Relaxed structures: C2 Ni5Ge3(100) on Fm-3m Cu(110)

2 cells of Ni5Ge3(100) on 9 of Cu(110), with [001] along [1-11]; the film is strained by −1.5% and −1.6% in the plane and +1.9% along its normal. The learned potential PET-MAD placed the film on the substrate, for up to three pairs of terminations. DFT then relaxed up to 6 Å on each side of the interface, with the rest of the substrate held and the rest of the film rigid, and the same atoms of each slab alone.

The interface (90 Cu, 36 Ge and 60 Ni atoms), relaxed in r2SCAN+rVV10:
186
Lattice="-5.0479 3.5694 0 -7.5718 -10.7081 0 0 0 38.4" pbc="T T F"
Cu -8.83 -8.925 6.521
Cu -11.354 -5.356 6.521
Cu -8.83 -5.356 6.521
Cu -6.306 -5.356 6.521
Cu -8.83 -1.787 6.521
Cu -6.306 -1.787 6.521
Cu -3.782 -1.787 6.521
Cu -6.306 1.783 6.521
Cu -3.782 1.783 6.521
Cu -10.092 -7.141 7.656
Cu -7.568 -7.141 7.656
Cu -10.092 -3.571 7.656
Cu -7.568 -3.571 7.656
Cu -5.044 -3.571 7.656
Cu -7.568 -0.002 7.656
Cu -5.044 -0.002 7.656
Cu -2.52 -0.002 7.656
Cu -5.044 3.568 7.656
Cu -8.829 -8.923 8.953
Cu -11.353 -5.354 8.953
Cu -8.829 -5.354 8.953
Cu -6.305 -5.354 8.953
Cu -8.829 -1.785 8.953
Cu -6.305 -1.785 8.953
Cu -3.781 -1.784 8.953
Cu -6.305 1.785 8.953
Cu -3.781 1.785 8.953
Cu -10.094 -7.139 10.188
Cu -7.57 -7.139 10.188
Cu -10.094 -3.57 10.188
Cu -7.57 -3.57 10.188
Cu -5.046 -3.57 10.188
Cu -7.57 0 10.188
Cu -5.046 0 10.188
Cu -2.523 0 10.188
Cu -5.046 3.569 10.188
Cu -8.834 -8.924 11.427
Cu -6.31 -8.923 11.427
Cu -8.834 -5.354 11.427
Cu -6.31 -5.354 11.427
Cu -3.786 -5.354 11.427
Cu -6.31 -1.785 11.427
Cu -3.786 -1.785 11.427
Cu -1.262 -1.785 11.427
Cu -3.786 1.785 11.427
Cu -2.516 0.024 12.617
Cu -7.557 -7.159 12.74
Cu -12.594 -7.133 12.714
Cu -10.064 -7.136 12.713
Cu -7.588 -3.584 12.713
Cu -5.082 -3.586 12.694
Cu -2.554 -3.573 12.653
Cu -5.077 0.038 12.658
Cu -10.101 -3.6 12.752
Cu -3.852 -1.734 13.801
Cu -6.346 -1.734 13.929
Cu -1.308 -1.738 13.861
Cu -3.735 1.785 13.895
Cu -8.766 -8.963 13.983
Cu -8.829 -5.39 14.031
Cu -6.335 -5.39 13.997
Cu -3.828 -5.354 13.971
Cu -11.342 -5.417 14.052
Cu -2.508 -0.009 15.023
Cu -2.624 -3.443 15.073
Cu -5.151 0.224 15.122
Cu -10.042 -7.237 15.24
Cu -7.625 -3.537 15.198
Cu -5.138 -3.535 15.176
Cu -7.561 -7.224 15.333
Cu -10.109 -3.603 15.322
Cu -4.974 3.287 15.314
Cu -4.013 -1.59 16.125
Cu -6.46 -1.538 16.386
Cu -6.321 -5.308 16.516
Cu -3.907 -5.261 16.532
Cu -8.617 -9.288 16.55
Cu -11.24 -5.493 16.608
Cu -8.788 -5.399 16.624
Cu -3.5 1.5 16.556
Cu -1.77 -1.098 16.984
Cu -2.792 -3.276 17.421
Cu -5.439 0.58 17.515
Cu -9.707 -7.497 17.609
Cu -7.58 -3.405 17.593
Cu -5.189 -3.194 17.641
Cu -7.378 -7.072 17.823
Cu -9.97 -3.629 17.856
Cu -4.736 3.228 17.854
Cu -3.919 -1.174 18.371
Ni -2.123 0.48 18.803
Ni -5.756 -5.154 18.934
Ni -6.475 -1.12 18.853
Ni -10.502 -5.846 19.007
Ni -8.226 -5.064 19.245
Ge -7.717 -9.12 19.365
Ge -3.677 -4.018 19.537
Ni -2.076 -2.239 19.522
Ge -10.772 -8.285 19.624
Ge -6.793 -3.212 19.822
Ni -4.595 0.574 19.777
Ni -6.265 -7.333 19.904
Ni -9.085 -2.753 20.203
Ni -8.741 -7.163 20.334
Ni -5.453 2.869 20.377
Ni -4.837 -1.908 20.484
Ge -2.954 -0.582 21.078
Ni -9.192 -9.435 21.208
Ge -9.714 -4.817 21.225
Ni -11.012 -6.687 21.298
Ni -5.221 -4.259 21.269
Ni -7.22 -1.371 21.262
Ge -6.942 -5.836 21.399
Ge -6.028 0.615 21.51
Ni -7.152 -8.123 22.132
Ni -7.776 -3.752 22.11
Ni -3.261 -2.737 22.121
Ni -4.011 1.65 22.093
Ge -9.392 -7.728 22.776
Ge -3.849 -5.372 22.824
Ge -5.554 -2.427 22.776
Ge -0.123 0.059 22.764
Ni -2.373 0.359 23.416
Ni -10.457 -5.691 23.48
Ni -6.119 -4.938 23.503
Ni -6.717 -0.427 23.525
Ge -6.45 -7.177 24.184
Ge -8.468 -4.687 24.184
Ge -2.664 -1.828 24.204
Ge -4.687 0.659 24.154
Ni -7.847 -8.996 24.405
Ni -11.021 -8.12 24.406
Ni -4.061 -3.642 24.405
Ni -7.235 -2.766 24.406
Ni -8.973 -6.87 25.109
Ni -4.564 -5.975 25.127
Ni -5.187 -1.516 25.109
Ni -0.778 -0.621 25.127
Ni -6.944 -5.596 25.828
Ni -10.101 -4.749 25.833
Ni -3.158 -0.242 25.828
Ni -6.315 0.605 25.833
Ge -9.468 -9.046 26.061
Ge -11.492 -6.561 26.06
Ge -5.682 -3.692 26.061
Ge -7.706 -1.207 26.06
Ni -7.473 -7.966 26.768
Ni -8.062 -3.439 26.781
Ni -3.687 -2.612 26.768
Ni -4.276 1.915 26.781
Ge -5.286 -6.658 27.435
Ge -8.57 -5.952 27.436
Ge -1.5 -1.304 27.435
Ge -4.784 -0.598 27.436
Ni -10.849 -5.596 28.119
Ni -6.373 -4.626 28.117
Ni -7.063 -0.242 28.119
Ni -2.587 0.729 28.117
Ge -8.127 -8.858 28.885
Ge -11.229 -7.888 28.894
Ge -4.342 -3.504 28.885
Ge -7.443 -2.534 28.894
Ni -6.828 -6.908 29.168
Ni -8.847 -4.413 29.166
Ni -3.042 -1.554 29.168
Ni -5.061 0.941 29.166
Ni -9.254 -6.825 29.597
Ni -4.688 -5.719 29.597
Ni -5.468 -1.471 29.597
Ni -0.902 -0.365 29.597
Ni -11.472 -6.137 30.497
Ni -6.068 -3.855 30.495
Ni -7.686 -0.782 30.497
Ni -2.282 1.499 30.495
Ge -7.622 -5.499 31.004
Ge -10.437 -4.129 31.006
Ge -3.836 -0.145 31.004
Ge -6.651 1.225 31.006
Ni -7.797 -7.823 31.357
Ni -8.303 -3.185 31.351
Ni -4.011 -2.469 31.357
Ni -4.518 2.169 31.351
Ge -8.223 -10.154 31.939
Ge -10.034 -7.358 31.933
Ge -4.437 -4.8 31.939
Ge -6.248 -2.004 31.933

The strained slab of C2 Ni5Ge3(100) alone (36 Ge and 60 Ni atoms), relaxed in r2SCAN+rVV10:
96
Lattice="-5.0479 3.5694 0 -7.5718 -10.7081 0 0 0 25.92" pbc="T T F"
Ni -6.555 -0.638 6.549
Ni -10.342 -5.992 6.551
Ni -5.849 -4.99 6.552
Ni -2.064 0.363 6.552
Ge -7.586 -9.234 6.838
Ge -10.706 -8.293 6.84
Ge -3.799 -3.88 6.838
Ge -6.92 -2.939 6.84
Ni -6.218 -7.338 7.088
Ni -8.255 -4.86 7.089
Ni -2.431 -1.984 7.089
Ni -4.472 0.496 7.09
Ni -8.655 -7.233 7.763
Ni -9.163 -2.597 7.76
Ni -4.87 -1.879 7.763
Ni -5.377 2.759 7.762
Ni -9.067 -9.486 8.719
Ni -10.962 -6.807 8.718
Ge -6.858 -5.853 8.702
Ge -9.865 -4.748 8.706
Ni -5.278 -4.134 8.719
Ni -7.179 -1.451 8.717
Ge -3.074 -0.499 8.701
Ge -6.08 0.607 8.708
Ni -7.094 -8.117 9.533
Ni -7.801 -3.77 9.525
Ni -3.308 -2.761 9.534
Ni -4.016 1.584 9.526
Ge -9.347 -7.735 10.198
Ge -3.872 -5.352 10.199
Ge -5.563 -2.381 10.196
Ge -0.087 0.003 10.197
Ni -10.462 -5.724 10.896
Ni -6.139 -4.973 10.891
Ni -6.677 -0.371 10.896
Ni -2.354 0.381 10.891
Ge -6.448 -7.19 11.607
Ge -8.47 -4.696 11.586
Ge -2.662 -1.836 11.607
Ge -4.684 0.658 11.586
Ni -7.845 -9.004 11.814
Ni -11.018 -8.129 11.815
Ni -4.059 -3.65 11.814
Ni -7.232 -2.775 11.815
Ni -8.97 -6.879 12.518
Ni -4.561 -5.984 12.536
Ni -5.184 -1.525 12.518
Ni -0.775 -0.63 12.536
Ni -6.942 -5.605 13.238
Ni -10.098 -4.757 13.242
Ni -3.156 -0.251 13.238
Ni -6.312 0.597 13.242
Ge -9.466 -9.055 13.47
Ge -11.49 -6.57 13.469
Ge -5.68 -3.701 13.47
Ge -7.704 -1.216 13.469
Ni -7.47 -7.975 14.177
Ni -8.06 -3.448 14.19
Ni -3.684 -2.621 14.177
Ni -4.274 1.906 14.19
Ge -5.284 -6.667 14.844
Ge -8.568 -5.961 14.845
Ge -1.498 -1.313 14.844
Ge -4.782 -0.607 14.845
Ni -10.846 -5.604 15.528
Ni -6.371 -4.634 15.527
Ni -7.06 -0.25 15.528
Ni -2.585 0.72 15.527
Ge -8.125 -8.867 16.294
Ge -11.226 -7.896 16.303
Ge -4.339 -3.512 16.294
Ge -7.44 -2.542 16.303
Ni -6.825 -6.917 16.577
Ni -8.844 -4.421 16.575
Ni -3.039 -1.563 16.577
Ni -5.058 0.933 16.575
Ni -9.252 -6.833 17.006
Ni -4.685 -5.728 17.006
Ni -5.466 -1.479 17.006
Ni -0.899 -0.373 17.006
Ni -11.47 -6.145 17.906
Ni -6.066 -3.864 17.904
Ni -7.684 -0.791 17.906
Ni -2.28 1.491 17.904
Ge -7.619 -5.507 18.413
Ge -10.435 -4.137 18.415
Ge -3.833 -0.153 18.413
Ge -6.649 1.217 18.415
Ni -7.794 -7.832 18.766
Ni -8.301 -3.194 18.76
Ni -4.008 -2.478 18.766
Ni -4.515 2.16 18.76
Ge -8.22 -10.162 19.349
Ge -10.032 -7.366 19.342
Ge -4.435 -4.808 19.349
Ge -6.246 -2.012 19.342

The interface (90 Cu, 36 Ge and 60 Ni atoms), relaxed in r2SCAN+rVV10:
186
Lattice="-5.0479 3.5694 0 -7.5718 -10.7081 0 0 0 40.32" pbc="T T F"
Cu -8.83 -8.925 7.333
Cu -11.354 -5.356 7.333
Cu -8.83 -5.356 7.333
Cu -6.306 -5.356 7.333
Cu -8.83 -1.787 7.333
Cu -6.306 -1.787 7.333
Cu -3.782 -1.787 7.333
Cu -6.306 1.783 7.333
Cu -3.782 1.783 7.333
Cu -10.092 -7.141 8.468
Cu -7.568 -7.141 8.468
Cu -10.092 -3.571 8.468
Cu -7.568 -3.571 8.468
Cu -5.044 -3.571 8.468
Cu -7.568 -0.002 8.468
Cu -5.044 -0.002 8.468
Cu -2.52 -0.002 8.468
Cu -5.044 3.568 8.468
Cu -8.829 -8.923 9.765
Cu -11.353 -5.354 9.765
Cu -8.829 -5.354 9.765
Cu -6.305 -5.354 9.765
Cu -8.829 -1.785 9.765
Cu -6.305 -1.785 9.765
Cu -3.781 -1.784 9.765
Cu -6.305 1.785 9.765
Cu -3.781 1.785 9.765
Cu -10.094 -7.139 11
Cu -7.57 -7.139 11
Cu -10.094 -3.57 11
Cu -7.57 -3.57 11
Cu -5.046 -3.57 11
Cu -7.57 0 11
Cu -5.046 0 11
Cu -2.523 0 11
Cu -5.046 3.569 11
Cu -8.834 -8.924 12.238
Cu -6.31 -8.923 12.238
Cu -8.834 -5.354 12.238
Cu -6.31 -5.354 12.238
Cu -3.786 -5.354 12.238
Cu -6.31 -1.785 12.238
Cu -3.786 -1.785 12.238
Cu -1.262 -1.785 12.238
Cu -3.786 1.785 12.238
Cu -7.577 -7.151 13.522
Cu -12.613 -7.131 13.512
Cu -10.091 -7.145 13.54
Cu -10.101 -3.594 13.517
Cu -7.586 -3.597 13.509
Cu -5.061 -3.573 13.485
Cu -2.534 -3.562 13.461
Cu -5.05 0.021 13.487
Cu -2.524 0.029 13.504
Cu -3.811 -5.362 14.717
Cu -6.337 -1.775 14.689
Cu -3.802 -1.757 14.696
Cu -1.264 -1.76 14.709
Cu -8.824 -8.93 14.802
Cu -11.357 -5.37 14.794
Cu -8.846 -5.391 14.819
Cu -6.323 -5.379 14.766
Cu -3.777 1.802 14.794
Cu -5.091 -3.546 15.942
Cu -2.562 -3.531 15.888
Cu -5.07 -7.164 16.034
Cu -12.591 -7.149 16.041
Cu -7.626 -3.569 15.993
Cu -5.045 0.014 15.963
Cu -2.516 -0.002 16.015
Cu -10.077 -7.179 16.137
Cu -7.595 -7.154 16.073
Cu -6.351 -1.733 17.125
Cu -3.877 -5.306 17.177
Cu -3.816 -1.752 17.182
Cu -6.227 1.744 17.183
Cu -11.353 -5.371 17.32
Cu -6.425 -5.317 17.277
Cu -8.837 -8.974 17.382
Cu -3.739 1.706 17.396
Cu -8.915 -5.389 17.459
Cu -2.541 -3.492 18.27
Cu -5.149 -3.456 18.394
Cu -5.186 -7.019 18.53
Cu -7.686 -3.448 18.465
Cu -2.373 -0.283 18.541
Cu -5.013 -0.024 18.532
Cu -7.641 -7.193 18.594
Ge -12.564 -7.098 18.647
Cu -10.088 -7.506 18.922
Cu -6.378 -1.7 19.57
Ge -4.017 -5.145 19.693
Ni -11.112 -5.416 19.822
Ni -6.525 -5.116 19.822
Ge -8.886 -4.914 20.106
Ni -3.337 1.042 20.155
Ni -8.514 -9.091 20.26
Ge -3.788 -1.336 20.473
Ni -2.587 -3.364 20.579
Ni -11.86 -7.575 20.803
Ge -5.549 1.13 20.761
Ge -7.066 -7.174 20.933
Ni -5.013 -3.325 20.873
Ni -7.811 -3.033 21.038
Ni -9.461 -6.872 21.268
Ni -1.686 -0.453 21.515
Ni -5.208 -5.702 21.804
Ni -6.02 -1.293 21.905
Ni -10.364 -4.674 22.149
Ge -10.153 -8.798 22.321
Ni -7.692 -5.327 22.26
Ge -7.23 -9.689 22.448
Ni -3.963 0.061 22.404
Ge -3.288 -4.535 22.567
Ni -6.777 0.859 22.731
Ge -6.278 -3.538 22.759
Ni -4.238 -2.389 23.243
Ni -4.89 2.372 23.244
Ni -8.173 -7.693 23.261
Ni -8.686 -3.187 23.371
Ge -5.955 -6.523 23.919
Ge -2.166 -0.871 23.942
Ge -9.248 -5.734 23.967
Ge -5.44 -0.464 24.097
Ni -6.461 -8.918 24.582
Ni -3.267 1.055 24.625
Ni -7.074 -4.466 24.709
Ni -2.719 -3.58 24.763
Ge -8.834 -8.664 25.358
Ge -11.861 -7.585 25.382
Ge -5.048 -3.31 25.358
Ge -8.076 -2.231 25.382
Ni -7.583 -6.75 25.597
Ni -9.457 -4.056 25.596
Ni -3.797 -1.396 25.597
Ni -5.672 1.298 25.596
Ni -9.96 -6.39 26.317
Ni -5.535 -5.5 26.3
Ni -6.174 -1.036 26.317
Ni -1.749 -0.146 26.3
Ni -7.293 -9.58 27.019
Ni -3.507 -4.226 27.019
Ni -6.663 -3.378 27.024
Ni -2.877 1.976 27.024
Ge -6.03 -7.676 27.252
Ge -8.055 -5.191 27.25
Ge -2.245 -2.322 27.252
Ge -4.269 0.163 27.25
Ni -8.393 -7.404 28.005
Ni -9.07 -2.994 27.96
Ni -4.607 -2.05 28.005
Ni -5.284 2.36 27.96
Ge -10.676 -7.038 28.621
Ge -5.155 -4.558 28.606
Ge -6.89 -1.684 28.621
Ge -1.369 0.796 28.606
Ni -7.439 -4.339 29.281
Ni -3.653 1.015 29.281
Ni -6.839 -8.701 29.41
Ni -3.053 -3.347 29.41
Ge -9.762 -3.946 29.97
Ge -5.976 1.407 29.97
Ge -7.778 -6.523 30.17
Ge -3.992 -1.169 30.17
Ni -9.374 -8.329 30.312
Ni -5.588 -2.975 30.312
Ni -8.268 -2.209 30.401
Ni -4.482 3.145 30.401
Ni -5.737 -5.369 30.772
Ni -1.952 -0.015 30.772
Ni -10.11 -6.083 30.892
Ni -6.324 -0.729 30.892
Ni -6.166 -7.65 31.71
Ni -8.127 -4.601 31.705
Ni -2.38 -2.296 31.71
Ni -4.341 0.753 31.705
Ge -7.7 -9.351 31.871
Ge -3.914 -3.997 31.871
Ge -10.712 -8.016 32.376
Ni -8.495 -7.15 32.384
Ge -6.926 -2.662 32.376
Ni -4.709 -1.796 32.384
Ni -9.368 -2.594 32.588
Ni -5.582 2.76 32.588
Ge -6.616 -5.816 33.05
Ge -2.83 -0.462 33.05

The strained slab of C2 Ni5Ge3(100) alone (36 Ge and 60 Ni atoms), relaxed in r2SCAN+rVV10:
96
Lattice="-5.0479 3.5694 0 -7.5718 -10.7081 0 0 0 26.88" pbc="T T F"
Ge -4.453 -5.16 6.663
Ge -0.667 0.194 6.663
Ni -6.737 -4.786 7.24
Ni -2.951 0.568 7.241
Ni -11.362 -5.653 7.373
Ni -7.576 -0.299 7.373
Ge -9.148 -4.74 7.47
Ge -5.362 0.614 7.47
Ge -7.099 -7.006 7.779
Ge -3.314 -1.652 7.779
Ni -8.606 -8.705 8.076
Ni -4.821 -3.351 8.075
Ni -7.97 -2.774 8.062
Ni -4.184 2.58 8.062
Ni -9.757 -6.702 8.858
Ni -5.971 -1.348 8.859
Ni -5.3 -5.651 8.95
Ni -1.514 -0.297 8.95
Ni -7.745 -5.331 9.432
Ni -10.595 -4.48 9.446
Ni -3.959 0.023 9.432
Ni -6.81 0.874 9.446
Ge -7.084 -9.86 9.608
Ge -3.298 -4.505 9.608
Ge -10.148 -8.845 9.748
Ge -6.362 -3.491 9.748
Ni -8.062 -7.695 10.391
Ni -4.276 -2.341 10.391
Ni -8.699 -3.145 10.461
Ni -4.914 2.208 10.461
Ge -5.945 -6.446 11.119
Ge -9.255 -5.762 11.125
Ge -2.159 -1.092 11.119
Ge -5.469 -0.408 11.125
Ni -6.461 -8.959 11.761
Ni -7.055 -4.431 11.796
Ni -2.675 -3.605 11.761
Ni -3.269 0.923 11.797
Ge -8.83 -8.684 12.489
Ge -11.858 -7.605 12.512
Ge -5.044 -3.33 12.489
Ge -8.072 -2.251 12.512
Ni -7.58 -6.77 12.727
Ni -9.454 -4.076 12.726
Ni -3.794 -1.416 12.727
Ni -5.668 1.278 12.726
Ni -9.956 -6.41 13.448
Ni -5.532 -5.52 13.43
Ni -6.17 -1.056 13.448
Ni -1.746 -0.166 13.43
Ni -7.289 -9.6 14.15
Ni -3.503 -4.246 14.15
Ni -6.66 -3.399 14.154
Ni -2.874 1.956 14.154
Ge -6.027 -7.696 14.382
Ge -8.051 -5.211 14.381
Ge -2.241 -2.342 14.382
Ge -4.265 0.143 14.381
Ni -8.389 -7.424 15.135
Ni -9.067 -3.014 15.09
Ni -4.604 -2.07 15.135
Ni -5.281 2.34 15.09
Ge -5.151 -4.578 15.737
Ge -1.365 0.776 15.737
Ge -10.673 -7.058 15.752
Ge -6.887 -1.704 15.752
Ni -7.435 -4.359 16.412
Ni -3.649 0.995 16.412
Ni -6.836 -8.721 16.541
Ni -3.05 -3.367 16.541
Ge -9.759 -3.967 17.1
Ge -5.973 1.387 17.1
Ge -7.774 -6.543 17.3
Ge -3.988 -1.189 17.3
Ni -9.371 -8.349 17.442
Ni -5.585 -2.995 17.442
Ni -8.264 -2.229 17.531
Ni -4.478 3.125 17.531
Ni -5.734 -5.389 17.902
Ni -1.948 -0.035 17.902
Ni -10.106 -6.103 18.022
Ni -6.321 -0.749 18.022
Ni -6.162 -7.67 18.84
Ni -8.124 -4.621 18.835
Ni -2.377 -2.316 18.84
Ni -4.338 0.733 18.835
Ge -7.697 -9.371 19.001
Ge -3.911 -4.017 19.001
Ge -10.708 -8.036 19.506
Ni -8.492 -7.17 19.514
Ge -6.922 -2.682 19.506
Ni -4.706 -1.816 19.514
Ni -9.364 -2.614 19.718
Ni -5.579 2.74 19.718
Ge -6.612 -5.837 20.18
Ge -2.826 -0.483 20.18

The interface (90 Cu, 36 Ge and 60 Ni atoms), relaxed in r2SCAN+rVV10:
186
Lattice="-5.0479 3.5694 0 -7.5718 -10.7081 0 0 0 38.4" pbc="T T F"
Cu -8.83 -8.925 6.54
Cu -11.354 -5.356 6.54
Cu -8.83 -5.356 6.54
Cu -6.306 -5.356 6.54
Cu -8.83 -1.787 6.54
Cu -6.306 -1.787 6.54
Cu -3.782 -1.787 6.54
Cu -6.306 1.783 6.54
Cu -3.782 1.783 6.54
Cu -10.092 -7.141 7.676
Cu -7.568 -7.141 7.676
Cu -10.092 -3.571 7.676
Cu -7.568 -3.571 7.676
Cu -5.044 -3.571 7.676
Cu -7.568 -0.002 7.676
Cu -5.044 -0.002 7.676
Cu -2.52 -0.002 7.676
Cu -5.044 3.568 7.676
Cu -8.829 -8.923 8.973
Cu -11.353 -5.354 8.973
Cu -8.829 -5.354 8.973
Cu -6.305 -5.354 8.973
Cu -8.829 -1.785 8.973
Cu -6.305 -1.785 8.973
Cu -3.781 -1.784 8.973
Cu -6.305 1.785 8.973
Cu -3.781 1.785 8.973
Cu -10.094 -7.139 10.208
Cu -7.57 -7.139 10.208
Cu -10.094 -3.57 10.208
Cu -7.57 -3.57 10.208
Cu -5.046 -3.57 10.208
Cu -7.57 0 10.208
Cu -5.046 0 10.208
Cu -2.523 0 10.208
Cu -5.046 3.569 10.208
Cu -8.834 -8.924 11.446
Cu -6.31 -8.923 11.446
Cu -8.834 -5.354 11.446
Cu -6.31 -5.354 11.446
Cu -3.786 -5.354 11.446
Cu -6.31 -1.785 11.446
Cu -3.786 -1.785 11.446
Cu -1.262 -1.785 11.446
Cu -3.786 1.785 11.446
Cu -10.112 -7.129 12.691
Cu -7.591 -7.124 12.686
Cu -5.056 -7.134 12.691
Cu -7.559 -3.571 12.685
Cu -5.025 -3.565 12.728
Cu -7.556 -0.002 12.709
Cu -2.533 -0.015 12.727
Cu -0.009 0.005 12.724
Cu -5.045 -0.018 12.754
Cu -8.867 -8.913 13.936
Cu -8.864 -5.31 13.926
Cu -6.298 -5.35 13.925
Cu -8.807 -1.814 13.928
Cu -6.352 -8.883 13.958
Cu -6.283 -1.827 13.99
Cu -3.769 -1.803 14.03
Cu -6.298 1.783 13.986
Cu -3.806 1.783 13.96
Cu -10.144 -7.07 15.134
Cu -7.641 -7.071 15.143
Cu -7.608 -10.656 15.245
Cu -5.09 -7.098 15.199
Cu -7.541 -3.623 15.173
Cu -7.533 -0.046 15.186
Cu -2.549 0.007 15.243
Cu -4.956 -3.655 15.262
Cu -5.054 -0.06 15.319
Cu -8.92 -8.842 16.431
Cu -6.321 -5.343 16.438
Cu -8.729 -1.934 16.412
Cu -3.87 1.805 16.425
Cu -6.389 -8.766 16.488
Cu -8.927 -5.216 16.458
Cu -6.195 -2.008 16.51
Cu -1.308 -1.785 16.495
Cu -3.772 -1.845 16.658
Cu -10.345 -7.06 17.496
Cu -7.708 -6.992 17.563
Cu -7.45 -0.282 17.572
Cu -2.572 0.15 17.723
Cu -0.142 0.053 17.719
Cu -7.507 -3.707 17.804
Cu -4.85 -3.983 17.931
Cu -5.021 0.179 17.871
Cu -4.988 -6.552 18.114
Ge -5.607 -1.969 18.937
Ge -2.135 -2.022 18.907
Ge -6.128 -8.374 19.021
Ge -9.204 -7.462 19.405
Ni -8.012 -1.755 19.398
Ni -7.179 -6.075 19.706
Ni -11.524 -6.979 19.784
Ni -3.668 -0.555 19.854
Ge -1.387 0.374 20.034
Ge -8.132 -3.905 20.141
Ni -6.141 -0.114 20.223
Ge -5.152 -5.014 20.272
Ni -3.891 -3.068 20.3
Ge -4.458 1.537 20.432
Ni -9.562 -5.553 20.715
Ni -7.716 -8.541 20.777
Ni -6.248 -2.469 21.258
Ni -1.988 -1.719 21.374
Ni -5.768 -7.096 21.473
Ni -10.121 -7.847 21.594
Ni -6.804 -4.853 21.93
Ni -8.629 -2.351 21.899
Ni -2.852 0.453 22.003
Ni -5.028 3.193 21.98
Ge -4.341 -1.398 22.101
Ge -7.431 -0.375 22.16
Ge -8.108 -6.754 22.262
Ge -11.162 -5.73 22.377
Ni -4.715 -3.642 22.899
Ni -5.384 0.707 22.855
Ni -9.157 -4.597 22.999
Ni -8.508 -8.992 23.053
Ge -5.207 -6.138 23.616
Ge -6.979 -3.268 23.617
Ge -1.485 -0.872 23.655
Ge -3.231 2.025 23.684
Ni -7.469 -5.79 24.322
Ni -8.104 -1.282 24.279
Ni -3.749 -0.475 24.282
Ni -11.919 -6.676 24.374
Ge -7.875 -8.044 25.045
Ge -9.895 -5.554 25.021
Ge -4.089 -2.69 25.045
Ge -6.11 -0.2 25.021
Ni -5.471 -4.515 25.259
Ni -8.645 -3.64 25.259
Ni -1.685 0.839 25.259
Ni -4.859 1.715 25.259
Ni -10.383 -7.744 25.963
Ni -5.974 -6.849 25.98
Ni -6.597 -2.39 25.963
Ni -2.188 -1.495 25.98
Ni -8.354 -6.469 26.682
Ni -11.511 -5.622 26.686
Ni -4.568 -1.115 26.682
Ni -7.725 -0.268 26.686
Ge -4.069 -5.649 26.913
Ge -7.092 -4.566 26.915
Ge -0.283 -0.295 26.913
Ge -3.306 0.789 26.915
Ni -8.885 -8.893 27.591
Ni -9.421 -4.288 27.605
Ni -5.099 -3.539 27.591
Ni -5.635 1.066 27.605
Ge -6.639 -7.468 28.279
Ge -10.029 -6.906 28.275
Ge -2.853 -2.114 28.279
Ge -6.243 -1.552 28.275
Ni -7.225 -10.084 28.999
Ni -7.745 -5.474 28.996
Ni -3.439 -4.729 28.999
Ni -3.959 -0.119 28.996
Ni -8.374 -7.8 29.751
Ni -10.279 -5.165 29.753
Ge -5.712 -4.493 29.795
Ge -8.734 -3.41 29.804
Ni -4.588 -2.446 29.751
Ni -6.493 0.189 29.753
Ge -1.926 0.861 29.795
Ge -4.948 1.944 29.804
Ni -10.686 -7.419 30.712
Ni -6.367 -6.677 30.704
Ni -6.901 -2.065 30.712
Ni -2.581 -1.323 30.704
Ni -4.3 -5.489 31.435
Ni -7.31 -4.414 31.435
Ni -0.514 -0.135 31.435
Ni -3.524 0.94 31.435
Ge -6.684 -8.965 31.636
Ge -8.624 -6.351 31.631
Ge -2.898 -3.611 31.636
Ge -4.838 -0.997 31.631
Ni -8.983 -8.646 31.928
Ni -9.685 -4.289 31.928
Ni -5.197 -3.292 31.928
Ni -5.899 1.065 31.928
